Relaxed structures: C2/m NbAs2(001) on R3m MoS2(0001)

5 cells of NbAs2(001) on 9 of MoS2(0001), with [150] along [1-210]; the film is strained by +1.8% and −3.0% in the plane and +0.5% along its normal. The learned potential PET-MAD placed the film on the substrate, for up to three pairs of terminations. DFT then relaxed up to 6 Å on each side of the interface, with the rest of the substrate held and the rest of the film rigid, and the same atoms of each slab alone.

The interface (40 As, 36 Mo, 20 Nb and 72 S atoms), relaxed in r2SCAN+rVV10:
168
Lattice="9.5327 0 0 -4.7663 8.2555 0 0 0 50.4" pbc="T T F"
S 1.587 0.926 7.296
S 4.764 0.926 7.296
S 7.942 0.926 7.296
S -0.002 3.678 7.296
S 3.175 3.678 7.296
S 6.353 3.678 7.296
S -1.591 6.43 7.296
S 1.587 6.43 7.296
S 4.764 6.43 7.296
Mo -0.002 0.009 8.85
Mo 3.175 0.009 8.85
Mo 6.353 0.009 8.85
Mo -1.591 2.76 8.85
Mo 1.586 2.76 8.85
Mo 4.764 2.76 8.85
Mo -3.18 5.512 8.85
Mo -0.002 5.512 8.85
Mo 3.175 5.512 8.85
S 1.587 0.927 10.404
S 4.764 0.927 10.404
S 7.942 0.927 10.404
S -0.002 3.679 10.404
S 3.176 3.679 10.404
S 6.353 3.679 10.404
S -1.591 6.431 10.404
S 1.587 6.431 10.404
S 4.764 6.431 10.404
S 0 0 13.439
S 3.178 0 13.439
S 6.355 0 13.439
S -1.589 2.752 13.439
S 1.589 2.752 13.439
S 4.766 2.752 13.439
S -3.178 5.504 13.439
S 0 5.504 13.439
S 3.178 5.504 13.439
Mo 0 1.835 14.993
Mo 3.178 1.835 14.993
Mo 6.355 1.835 14.993
Mo -1.589 4.586 14.993
Mo 1.589 4.586 14.993
Mo 4.766 4.586 14.993
Mo -3.178 7.338 14.993
Mo 0 7.338 14.993
Mo 3.178 7.338 14.993
S 0 0 16.548
S 3.178 0 16.548
S 6.355 0 16.548
S -1.589 2.752 16.548
S 1.589 2.752 16.548
S 4.766 2.752 16.548
S -3.178 5.504 16.548
S 0 5.504 16.548
S 3.178 5.504 16.548
S 0 1.835 19.642
S 3.178 1.835 19.642
S 6.355 1.835 19.642
S -1.589 4.586 19.642
S 1.589 4.586 19.642
S 4.766 4.586 19.642
S -3.178 7.338 19.642
S 0 7.338 19.642
S 3.178 7.338 19.642
Mo 1.589 0.917 21.196
Mo 4.766 0.917 21.196
Mo 7.944 0.917 21.196
Mo 0 3.669 21.196
Mo 3.178 3.669 21.196
Mo 6.355 3.669 21.196
Mo -1.589 6.421 21.196
Mo 1.589 6.421 21.196
Mo 4.766 6.421 21.196
S 0 1.835 22.751
S 3.178 1.835 22.751
S 6.355 1.835 22.751
S -1.589 4.586 22.751
S 1.589 4.586 22.751
S 4.766 4.586 22.751
S -3.178 7.338 22.751
S 0 7.338 22.751
S 3.178 7.338 22.751
S 4.74 0.839 25.773
S 7.956 0.858 25.829
S -0.014 3.605 25.818
S 3.147 3.621 25.799
S 6.359 3.604 25.818
S -1.584 6.361 25.782
S 1.634 6.385 25.825
S 4.756 6.411 25.81
S 1.581 0.899 25.863
Mo 4.72 2.672 27.315
Mo 0.003 5.452 27.331
Mo 6.346 5.473 27.334
Mo 7.949 2.674 27.388
Mo 1.576 2.757 27.4
Mo 3.238 5.424 27.364
Mo -1.583 8.171 27.354
Mo 1.58 8.241 27.364
Mo 4.761 8.224 27.396
S 4.699 0.878 28.891
S 6.312 3.607 28.934
S -0.054 3.671 28.946
S -1.568 6.307 28.923
S 1.619 6.381 28.913
S 4.811 6.398 28.927
S 7.926 0.82 29.008
S 1.647 0.95 29.036
S 3.254 3.556 29.022
Nb 0.009 0.068 31.017
Nb -0.88 5.13 31.133
Nb 2.973 1.812 31.16
Nb 5.766 3.46 31.305
Nb 1.936 6.748 31.298
As -1.314 2.535 31.786
As 1.544 4.159 31.821
As 4.38 5.786 31.831
As -2.276 7.465 31.777
As 5.384 0.859 31.854
As 1.16 1.477 33.112
As -2.604 4.823 33.228
As 0.193 6.437 33.24
As 3.112 8.118 33.224
As 4.023 3.142 33.283
Nb -4.006 7.162 33.837
Nb 3.63 0.553 33.853
Nb 6.507 2.203 33.862
Nb -0.182 3.842 33.86
Nb 2.671 5.489 33.879
As 5.497 0.609 35.758
As -1.162 2.268 35.767
As 1.673 3.903 35.767
As 4.556 5.574 35.758
As -2.14 7.224 35.754
As 0.059 0.143 36.127
As 2.919 1.794 36.127
As 5.778 3.445 36.127
As -0.894 5.096 36.127
As 1.965 6.747 36.127
Nb 1.919 0.206 38.015
Nb 4.779 1.857 38.015
Nb -1.894 3.508 38.015
Nb 0.966 5.159 38.015
Nb 3.826 6.81 38.015
As 7.24 0.898 38.595
As 0.567 2.549 38.595
As 3.427 4.2 38.595
As -3.246 5.851 38.595
As -0.386 7.502 38.595
As 3.099 1.466 40.151
As 5.959 3.117 40.151
As -0.714 4.768 40.151
As 2.146 6.419 40.151
As -4.527 8.07 40.151
Nb 5.555 0.513 40.676
Nb -1.118 2.164 40.676
Nb 1.742 3.815 40.676
Nb 4.602 5.466 40.676
Nb -2.071 7.117 40.676
As 7.384 0.651 42.709
As 0.712 2.302 42.709
As 3.571 3.953 42.709
As -3.102 5.604 42.709
As -0.242 7.255 42.709
As 5.09 1.324 43.156
As -1.582 2.975 43.156
As 1.277 4.626 43.156
As 4.137 6.277 43.156
As -2.536 7.928 43.156

The strained slab of C2/m NbAs2(001) alone (40 As and 20 Nb atoms), relaxed in r2SCAN+rVV10:
60
Lattice="9.5327 0 0 -4.7663 8.2555 0 0 0 25.6" pbc="T T F"
As 4.897 1.564 6.981
As -1.776 3.216 6.981
As 1.084 4.867 6.981
As 3.944 6.518 6.981
As -2.729 8.169 6.981
Nb -0.474 0.984 7.338
Nb 2.385 2.635 7.338
Nb 5.245 4.286 7.338
Nb -1.428 5.937 7.338
Nb 1.432 7.588 7.338
As 1.178 1.426 9.194
As 4.038 3.078 9.194
As -2.635 4.729 9.194
As 0.225 6.38 9.194
As 3.085 8.031 9.194
Nb 3.674 0.398 9.309
Nb 6.534 2.049 9.309
Nb -0.139 3.7 9.309
Nb 2.721 5.352 9.309
Nb -3.952 7.003 9.309
As 5.484 0.569 11.265
As -1.189 2.22 11.265
As 1.671 3.871 11.265
As 4.53 5.522 11.265
As -2.143 7.173 11.265
As 0.058 0.07 11.653
As 2.918 1.721 11.653
As 5.777 3.373 11.653
As -0.895 5.024 11.653
As 1.964 6.675 11.653
Nb 1.918 0.133 13.542
Nb 4.778 1.784 13.542
Nb -1.895 3.435 13.542
Nb 0.965 5.086 13.542
Nb 3.825 6.737 13.542
As 7.239 0.825 14.122
As 0.566 2.476 14.122
As 3.426 4.127 14.122
As -3.247 5.778 14.122
As -0.387 7.429 14.122
As 3.098 1.393 15.678
As 5.958 3.044 15.678
As -0.715 4.695 15.678
As 2.145 6.346 15.678
As -4.528 7.997 15.678
Nb 5.554 0.44 16.202
Nb -1.119 2.091 16.202
Nb 1.741 3.742 16.202
Nb 4.601 5.393 16.202
Nb -2.072 7.044 16.202
As 7.383 0.578 18.236
As 0.711 2.229 18.236
As 3.57 3.88 18.236
As -3.103 5.531 18.236
As -0.243 7.183 18.236
As 5.09 1.251 18.683
As -1.583 2.902 18.683
As 1.276 4.553 18.683
As 4.136 6.204 18.683
As -2.537 7.855 18.683

The interface (40 As, 36 Mo, 20 Nb and 72 S atoms), relaxed in r2SCAN+rVV10:
168
Lattice="9.5327 0 0 -4.7663 8.2555 0 0 0 50.4" pbc="T T F"
S 1.587 0.926 6.763
S 4.764 0.926 6.763
S 7.942 0.926 6.763
S -0.002 3.678 6.763
S 3.175 3.678 6.763
S 6.353 3.678 6.763
S -1.591 6.43 6.763
S 1.587 6.43 6.763
S 4.764 6.43 6.763
Mo -0.002 0.009 8.318
Mo 3.175 0.009 8.318
Mo 6.353 0.009 8.318
Mo -1.591 2.76 8.318
Mo 1.586 2.76 8.318
Mo 4.764 2.76 8.318
Mo -3.18 5.512 8.318
Mo -0.002 5.512 8.318
Mo 3.175 5.512 8.318
S 1.587 0.927 9.872
S 4.764 0.927 9.872
S 7.942 0.927 9.872
S -0.002 3.679 9.872
S 3.176 3.679 9.872
S 6.353 3.679 9.872
S -1.591 6.431 9.872
S 1.587 6.431 9.872
S 4.764 6.431 9.872
S 0 0 12.906
S 3.178 0 12.906
S 6.355 0 12.906
S -1.589 2.752 12.906
S 1.589 2.752 12.906
S 4.766 2.752 12.906
S -3.178 5.504 12.906
S 0 5.504 12.906
S 3.178 5.504 12.906
Mo 0 1.835 14.461
Mo 3.178 1.835 14.461
Mo 6.355 1.835 14.461
Mo -1.589 4.586 14.461
Mo 1.589 4.586 14.461
Mo 4.766 4.586 14.461
Mo -3.178 7.338 14.461
Mo 0 7.338 14.461
Mo 3.178 7.338 14.461
S 0 0 16.016
S 3.178 0 16.016
S 6.355 0 16.016
S -1.589 2.752 16.016
S 1.589 2.752 16.016
S 4.766 2.752 16.016
S -3.178 5.504 16.016
S 0 5.504 16.016
S 3.178 5.504 16.016
S 0 1.835 19.109
S 3.178 1.835 19.109
S 6.355 1.835 19.109
S -1.589 4.586 19.109
S 1.589 4.586 19.109
S 4.766 4.586 19.109
S -3.178 7.338 19.109
S 0 7.338 19.109
S 3.178 7.338 19.109
Mo 1.589 0.917 20.663
Mo 4.766 0.917 20.663
Mo 7.944 0.917 20.663
Mo 0 3.669 20.663
Mo 3.178 3.669 20.663
Mo 6.355 3.669 20.663
Mo -1.589 6.421 20.663
Mo 1.589 6.421 20.663
Mo 4.766 6.421 20.663
S 0 1.835 22.219
S 3.178 1.835 22.219
S 6.355 1.835 22.219
S -1.589 4.586 22.219
S 1.589 4.586 22.219
S 4.766 4.586 22.219
S -3.178 7.338 22.219
S 0 7.338 22.219
S 3.178 7.338 22.219
S 1.608 0.899 25.227
S 4.775 0.902 25.238
S 7.958 0.894 25.222
S 0.011 3.642 25.216
S 3.195 3.646 25.231
S 6.359 3.647 25.231
S -1.582 6.407 25.225
S 1.605 6.402 25.213
S 4.782 6.402 25.224
Mo 1.601 2.735 26.776
Mo 4.778 2.735 26.795
Mo 7.953 2.731 26.774
Mo -3.165 5.483 26.78
Mo 0.016 5.48 26.758
Mo 3.188 5.485 26.773
Mo -4.746 8.236 26.776
Mo -1.581 8.236 26.79
Mo 1.603 8.228 26.773
S 1.598 0.905 28.339
S 4.786 0.889 28.341
S 7.96 0.889 28.319
S 0.008 3.655 28.323
S 3.182 3.661 28.345
S 6.373 3.651 28.341
S -1.566 6.388 28.327
S 1.597 6.394 28.324
S 4.772 6.402 28.33
As 7.744 2.44 30.92
As -2.956 7.362 30.912
As 4.321 1.531 31.257
As 0.317 5.26 31.435
As 3.125 6.881 31.425
Nb 6.48 1.117 32.731
Nb -1.149 7.733 32.74
Nb -0.284 2.947 32.775
Nb 2.543 4.649 32.799
Nb 5.44 6.24 32.771
As 2.211 1.967 33.232
As 5.027 3.591 33.232
As 8.928 0.24 33.386
As -1.613 5.178 33.383
As 1.253 6.866 33.462
As 4.711 0.871 34.819
As 7.552 2.523 34.808
As -2.902 7.498 34.815
As 0.909 4.192 34.892
As 3.745 5.836 34.881
Nb 3.359 3.226 35.419
Nb 0.504 1.592 35.458
Nb 6.196 4.876 35.459
Nb -0.48 6.526 35.491
Nb 2.405 8.199 35.492
As 2.365 1.631 37.346
As 5.225 3.283 37.346
As -1.448 4.934 37.346
As 1.411 6.585 37.346
As 4.271 8.236 37.346
As 6.437 1.218 37.704
As -0.236 2.869 37.704
As 2.624 4.52 37.704
As 5.484 6.171 37.704
As -1.189 7.822 37.704
Nb 8.308 1.272 39.583
Nb 1.635 2.923 39.583
Nb 4.494 4.574 39.583
Nb -2.178 6.225 39.583
Nb 0.681 7.876 39.583
As 1.237 0.313 40.181
As 4.097 1.964 40.181
As 6.957 3.615 40.181
As 0.284 5.266 40.181
As 3.144 6.918 40.181
As 6.635 0.864 41.74
As -0.038 2.515 41.74
As 2.822 4.166 41.74
As 5.682 5.817 41.74
As -0.991 7.468 41.74
Nb 2.426 1.554 42.272
Nb 5.286 3.205 42.272
Nb -1.387 4.856 42.272
Nb 1.473 6.507 42.272
Nb 4.332 8.158 42.272
As 4.59 1.112 43.735
As 7.45 2.763 43.735
As 0.777 4.414 43.735
As 3.637 6.065 43.735
As -3.036 7.716 43.735

The strained slab of C2/m NbAs2(001) alone (40 As and 20 Nb atoms), relaxed in r2SCAN+rVV10:
60
Lattice="9.5327 0 0 -4.7663 8.2555 0 0 0 25.92" pbc="T T F"
As 1.351 0.094 6.878
As 4.194 1.784 6.893
As 7.058 3.413 6.889
As 0.394 5.062 6.886
As 3.237 6.72 6.889
Nb 6.409 1.262 8.335
Nb -0.269 2.915 8.332
Nb 2.59 4.558 8.335
Nb 5.452 6.216 8.329
Nb -1.225 7.87 8.33
As 8.873 0.284 8.865
As 2.198 1.934 8.869
As 5.058 3.587 8.857
As -1.615 5.241 8.87
As 1.244 6.891 8.851
As 4.708 0.88 10.394
As 7.569 2.531 10.395
As 0.894 4.181 10.396
As 3.755 5.833 10.393
As -2.918 7.484 10.392
Nb 0.491 1.573 11.025
Nb 3.351 3.225 11.024
Nb 6.211 4.878 11.023
Nb -0.461 6.528 11.023
Nb 2.399 8.179 11.022
As 2.37 1.618 12.909
As 5.23 3.269 12.909
As -1.443 4.92 12.909
As 1.417 6.571 12.909
As 4.277 8.222 12.909
As 6.442 1.204 13.267
As -0.23 2.855 13.267
As 2.629 4.506 13.267
As 5.489 6.157 13.267
As -1.184 7.809 13.267
Nb 8.313 1.258 15.145
Nb 1.64 2.909 15.145
Nb 4.5 4.56 15.145
Nb -2.173 6.211 15.145
Nb 0.687 7.862 15.145
As 1.243 0.299 15.744
As 4.103 1.95 15.744
As 6.962 3.602 15.744
As 0.289 5.253 15.744
As 3.149 6.904 15.744
As 6.641 0.85 17.302
As -0.032 2.501 17.302
As 2.828 4.152 17.302
As 5.687 5.803 17.302
As -0.985 7.454 17.302
Nb 2.431 1.54 17.835
Nb 5.291 3.191 17.835
Nb -1.382 4.842 17.835
Nb 1.478 6.493 17.835
Nb 4.338 8.144 17.835
As 4.595 1.098 19.298
As 7.455 2.749 19.298
As 0.782 4.4 19.298
As 3.642 6.051 19.298
As -3.031 7.702 19.298

The interface (40 As, 36 Mo, 20 Nb and 72 S atoms), relaxed in r2SCAN+rVV10:
168
Lattice="9.5327 0 0 -4.7663 8.2555 0 0 0 50.4" pbc="T T F"
S 1.587 0.926 6.886
S 4.764 0.926 6.886
S 7.942 0.926 6.886
S -0.002 3.678 6.886
S 3.175 3.678 6.886
S 6.353 3.678 6.886
S -1.591 6.43 6.886
S 1.587 6.43 6.886
S 4.764 6.43 6.886
Mo -0.002 0.009 8.44
Mo 3.175 0.009 8.44
Mo 6.353 0.009 8.44
Mo -1.591 2.76 8.44
Mo 1.586 2.76 8.44
Mo 4.764 2.76 8.44
Mo -3.18 5.512 8.44
Mo -0.002 5.512 8.44
Mo 3.175 5.512 8.44
S 1.587 0.927 9.994
S 4.764 0.927 9.994
S 7.942 0.927 9.994
S -0.002 3.679 9.994
S 3.176 3.679 9.994
S 6.353 3.679 9.994
S -1.591 6.431 9.994
S 1.587 6.431 9.994
S 4.764 6.431 9.994
S 0 0 13.029
S 3.178 0 13.029
S 6.355 0 13.029
S -1.589 2.752 13.029
S 1.589 2.752 13.029
S 4.766 2.752 13.029
S -3.178 5.504 13.029
S 0 5.504 13.029
S 3.178 5.504 13.029
Mo 0 1.835 14.583
Mo 3.178 1.835 14.583
Mo 6.355 1.835 14.583
Mo -1.589 4.586 14.583
Mo 1.589 4.586 14.583
Mo 4.766 4.586 14.583
Mo -3.178 7.338 14.583
Mo 0 7.338 14.583
Mo 3.178 7.338 14.583
S 0 0 16.138
S 3.178 0 16.138
S 6.355 0 16.138
S -1.589 2.752 16.138
S 1.589 2.752 16.138
S 4.766 2.752 16.138
S -3.178 5.504 16.138
S 0 5.504 16.138
S 3.178 5.504 16.138
S 0 1.835 19.231
S 3.178 1.835 19.231
S 6.355 1.835 19.231
S -1.589 4.586 19.231
S 1.589 4.586 19.231
S 4.766 4.586 19.231
S -3.178 7.338 19.231
S 0 7.338 19.231
S 3.178 7.338 19.231
Mo 1.589 0.917 20.786
Mo 4.766 0.917 20.786
Mo 7.944 0.917 20.786
Mo 0 3.669 20.786
Mo 3.178 3.669 20.786
Mo 6.355 3.669 20.786
Mo -1.589 6.421 20.786
Mo 1.589 6.421 20.786
Mo 4.766 6.421 20.786
S 0 1.835 22.341
S 3.178 1.835 22.341
S 6.355 1.835 22.341
S -1.589 4.586 22.341
S 1.589 4.586 22.341
S 4.766 4.586 22.341
S -3.178 7.338 22.341
S 0 7.338 22.341
S 3.178 7.338 22.341
S 1.598 0.904 25.414
S 4.771 0.908 25.414
S 7.95 0.903 25.409
S 0.007 3.653 25.413
S 3.184 3.656 25.418
S 6.363 3.66 25.418
S -1.58 6.409 25.416
S 1.602 6.405 25.412
S 4.778 6.402 25.416
Mo 1.594 2.736 26.969
Mo 4.775 2.742 26.97
Mo 7.95 2.737 26.967
Mo -3.165 5.491 26.974
Mo 0.013 5.49 26.963
Mo 3.187 5.489 26.972
Mo -4.757 8.24 26.961
Mo -1.58 8.245 26.969
Mo 1.594 8.24 26.962
S 1.591 0.902 28.529
S 4.774 0.91 28.518
S 7.95 0.894 28.504
S 0.004 3.657 28.518
S 3.181 3.651 28.525
S 6.366 3.656 28.536
S -1.567 6.408 28.517
S 1.598 6.409 28.526
S 4.777 6.412 28.523
As 7.934 1.514 31.798
As 1.246 3.094 31.791
As 4.146 4.816 31.777
As -2.622 6.421 31.784
As 0.343 8.027 31.804
As 2.799 0.471 32.271
As 5.617 2.14 32.294
As -1.046 3.846 32.333
As 1.832 5.42 32.271
As 4.632 7.165 32.358
Nb 4.655 0.549 34.25
Nb 7.503 2.223 34.258
Nb 0.842 3.857 34.255
Nb 3.694 5.513 34.255
Nb -2.98 7.168 34.255
As 0.425 1.244 34.81
As 3.293 2.884 34.809
As 6.143 4.549 34.809
As -0.524 6.188 34.809
As 2.335 7.845 34.813
As 2.932 0.224 36.336
As 5.789 1.874 36.339
As -0.88 3.527 36.342
As 1.978 5.177 36.338
As 4.837 6.829 36.342
Nb 8.239 0.916 36.907
Nb 1.567 2.567 36.907
Nb 4.426 4.218 36.907
Nb -2.246 5.869 36.907
Nb 0.613 7.52 36.907
As 0.566 0.981 38.798
As 3.425 2.632 38.798
As 6.285 4.284 38.798
As -0.388 5.935 38.798
As 2.472 7.586 38.798
As 4.662 0.497 39.179
As 7.522 2.148 39.179
As 0.849 3.799 39.179
As 3.709 5.45 39.179
As -2.964 7.101 39.179
Nb 6.493 0.63 41.132
Nb -0.18 2.281 41.132
Nb 2.68 3.932 41.132
Nb 5.539 5.583 41.132
Nb -1.133 7.234 41.132
As 2.322 1.251 41.291
As 5.182 2.902 41.291
As -1.491 4.553 41.291
As 1.369 6.204 41.291
As 4.229 7.856 41.291
Nb 1.028 0.196 43.196
Nb 3.888 1.847 43.196
Nb 6.748 3.498 43.196
Nb 0.075 5.149 43.196
Nb 2.935 6.801 43.196
As 8.026 1.248 43.527
As 1.353 2.899 43.527
As 4.213 4.55 43.527
As -2.46 6.202 43.527
As 0.4 7.853 43.527

The strained slab of C2/m NbAs2(001) alone (40 As and 20 Nb atoms), relaxed in r2SCAN+rVV10:
60
Lattice="9.5327 0 0 -4.7663 8.2555 0 0 0 25.6" pbc="T T F"
As 7.934 1.48 6.92
As 1.261 3.131 6.92
As 4.121 4.782 6.92
As -2.552 6.433 6.92
As 0.308 8.084 6.92
As 2.774 0.507 7.461
As 5.634 2.158 7.461
As -1.039 3.809 7.461
As 1.821 5.46 7.461
As 4.681 7.112 7.461
Nb 4.663 0.549 9.395
Nb 7.523 2.2 9.395
Nb 0.85 3.851 9.395
Nb 3.71 5.502 9.395
Nb -2.963 7.153 9.395
As 0.441 1.231 9.959
As 3.301 2.882 9.959
As 6.161 4.534 9.959
As -0.512 6.185 9.959
As 2.347 7.836 9.959
As 2.948 0.206 11.484
As 5.808 1.857 11.484
As -0.865 3.508 11.484
As 1.995 5.159 11.484
As 4.854 6.81 11.484
Nb 8.255 0.903 12.054
Nb 1.582 2.554 12.054
Nb 4.442 4.205 12.054
Nb -2.231 5.856 12.054
Nb 0.628 7.507 12.054
As 0.581 0.968 13.945
As 3.44 2.619 13.945
As 6.3 4.27 13.945
As -0.373 5.921 13.945
As 2.487 7.572 13.945
As 4.677 0.484 14.326
As 7.537 2.135 14.326
As 0.864 3.786 14.326
As 3.724 5.437 14.326
As -2.949 7.088 14.326
Nb 6.508 0.617 16.279
Nb -0.165 2.268 16.279
Nb 2.695 3.919 16.279
Nb 5.554 5.57 16.279
Nb -1.119 7.221 16.279
As 2.337 1.238 16.438
As 5.197 2.889 16.438
As -1.476 4.54 16.438
As 1.384 6.191 16.438
As 4.244 7.842 16.438
Nb 1.044 0.183 18.343
Nb 3.903 1.834 18.343
Nb 6.763 3.485 18.343
Nb 0.09 5.136 18.343
Nb 2.95 6.787 18.343
As 8.041 1.235 18.674
As 1.368 2.886 18.674
As 4.228 4.537 18.674
As -2.445 6.188 18.674
As 0.415 7.84 18.674
